Relaxed surfaces of RhGeTe (Pbca)

Miller indices refer to the conventional cell with roughly a = 6.4 Å, b = 6.5 Å, c = 11.4 Å. A slab's termination, or an adsorbate's site, needn't be the most stable one. Unless it was free, the lattice is the bulk crystal's, which may come from another functional.

A (001) slab (8 Ge, 8 Rh and 8 Te atoms), relaxed in r2SCAN:
24
Lattice="6.39 0 0 0 6.4232 0 0 0 24.1837" pbc="T T F"
Te 2.493 3.162 7.1
Te 0.702 6.374 7.1
Rh 3.192 0.785 7.99
Rh 0.003 3.997 7.99
Ge 5.435 1.703 8.351
Ge 4.15 4.915 8.351
Ge 2.206 1.498 10.008
Ge 0.989 4.71 10.008
Rh 0.018 2.478 10.482
Rh 3.177 5.69 10.482
Te 5.641 0.008 11.21
Te 3.944 3.219 11.21
Te 2.446 0.008 12.973
Te 0.749 3.219 12.973
Rh 3.213 2.478 13.701
Rh 6.372 5.69 13.701
Ge 5.401 1.498 14.176
Ge 4.184 4.71 14.176
Ge 2.24 1.703 15.833
Ge 0.955 4.915 15.833
Rh 6.387 0.785 16.194
Rh 3.199 3.997 16.194
Te 5.688 3.162 17.084
Te 3.897 6.374 17.084
